Relaxed surfaces of SrPbTe2 (R-3m)

Miller indices refer to the conventional cell with roughly a = 4.6 Å, c = 22.9 Å. A slab's termination, or an adsorbate's site, needn't be the most stable one. Unless it was free, the lattice is the bulk crystal's, which may come from another functional.

A (10-14) slab (5 Pb, 5 Sr and 10 Te atoms), relaxed in r2SCAN+rVV10:
20
Lattice="4.6555 0 0 0 9.3399 0 0 0 28.6324" pbc="T T F"
Te 0 0.047 7.738
Te 0 4.744 7.68
Sr 2.328 2.391 7.804
Pb 2.328 7.023 7.904
Pb 0 0.089 10.898
Sr 0 4.698 10.986
Te 2.328 7.069 10.965
Te 2.328 2.33 11.057
Te 0 0.037 14.32
Pb 2.328 2.349 14.316
Te 0 4.662 14.312
Sr 2.328 7.019 14.316
Sr 0 0.001 17.647
Te 2.328 2.369 17.575
Pb 0 4.61 17.734
Te 2.328 6.97 17.668
Pb 2.328 7.016 20.729
Sr 2.328 2.308 20.828
Te 0 4.652 20.895
Te 0 9.295 20.953

A (10-17) slab (12 Pb, 12 Sr and 24 Te atoms), relaxed in r2SCAN+rVV10:
48
Lattice="9.3111 0 0 -2.3278 12.1177 0 0 0 30.6476" pbc="T T F"
Pb -0.011 6.788 7.956
Te 2.275 4.935 8.292
Te 7.043 4.898 8.292
Sr 4.638 2.788 9.037
Sr 0.022 2.725 9.068
Te 2.362 0.478 9.627
Te 6.957 0.496 9.649
Pb 2.411 10.479 10.442
Pb 6.882 10.454 10.425
Te -0.009 8.128 10.769
Te 4.661 8.21 10.849
Sr 2.363 5.909 11.442
Sr 6.947 5.898 11.435
Te -0.001 3.617 12.208
Te 4.657 3.598 12.182
Pb 2.325 1.404 12.654
Pb 6.99 1.443 12.726
Te 6.995 11.244 13.378
Te 2.317 11.251 13.41
Sr 0.001 8.929 14.018
Sr 4.656 8.948 14.026
Te 2.323 6.703 14.693
Te 6.988 6.701 14.695
Pb 0.017 4.496 15.313
Pb 4.639 4.491 15.335
Te 2.332 2.284 15.955
Te 6.978 2.287 15.953
Sr 0 0.04 16.622
Sr 4.655 0.059 16.629
Te 0.01 9.854 17.237
Te 4.643 9.862 17.269
Pb 6.976 7.544 17.922
Pb 2.33 7.584 17.993
Te 4.656 5.37 18.439
Te -0.002 5.39 18.465
Sr 2.293 3.079 19.205
Sr 7.019 3.09 19.213
Te -0.006 0.778 19.798
Te 4.664 0.859 19.879
Pb -0.083 10.626 20.206
Pb 4.757 10.652 20.222
Te 2.294 8.509 21.021
Te 7.01 8.492 20.998
Sr 0.018 6.199 21.61
Sr 4.633 6.263 21.58
Te 2.381 4.053 22.355
Te 6.923 4.09 22.356
Pb 4.667 2.2 22.691

A (0001) slab (4 Pb, 4 Sr and 8 Te atoms), relaxed in r2SCAN+rVV10:
16
Lattice="4.6555 0 0 0 8.0636 0 0 0 30.6756" pbc="T T F"
Pb 0 0.185 8.147
Te 2.328 6.762 9.516
Te 0 2.687 9.592
Sr 2.328 1.382 11.505
Sr 0 5.347 11.521
Te 2.328 4.063 13.466
Te 0 8.037 13.463
Pb 2.328 6.729 15.311
Pb 0 2.679 15.365
Te 2.328 1.371 17.213
Te 0 5.345 17.21
Sr 2.328 4.061 19.154
Sr 0 8.026 19.17
Te 2.328 6.72 21.084
Te 0 2.646 21.159
Pb 2.328 1.159 22.528

A (10-11) slab (8 Pb, 8 Sr and 16 Te atoms), relaxed in r2SCAN+rVV10:
32
Lattice="8.0969 0 0 2.6768 8.918 0 0 0 31.2833" pbc="T T F"
Pb 5.772 5.604 8.031
Te 6.738 2.881 8.69
Te 8.135 7.248 8.723
Sr 8.054 0.077 9.733
Sr 9.385 4.429 9.796
Te 2.714 1.596 10.63
Te 4.084 6.097 10.568
Pb 5.392 3.158 11.588
Pb 6.792 7.775 11.588
Te 6.709 0.417 12.655
Te 8.038 4.887 12.7
Sr 1.375 2.029 13.644
Sr 2.694 6.476 13.677
Te 4.076 3.647 14.647
Te 5.402 8.092 14.648
Pb 6.741 5.268 15.602
Pb 5.372 0.818 15.681
Te 8.036 2.439 16.636
Te 9.387 6.912 16.635
Sr 2.64 4.057 17.639
Sr 3.998 8.528 17.606
Te 4.074 1.199 18.583
Te 5.403 5.669 18.629
Pb 6.721 2.928 19.695
Pb 7.997 7.229 19.696
Te 9.398 4.49 20.653
Te 10.705 8.907 20.715
Sr 2.727 1.657 21.488
Sr 4.059 6.009 21.55
Te 5.374 3.205 22.593
Te 6.654 7.756 22.56
Pb 6.34 0.482 23.252
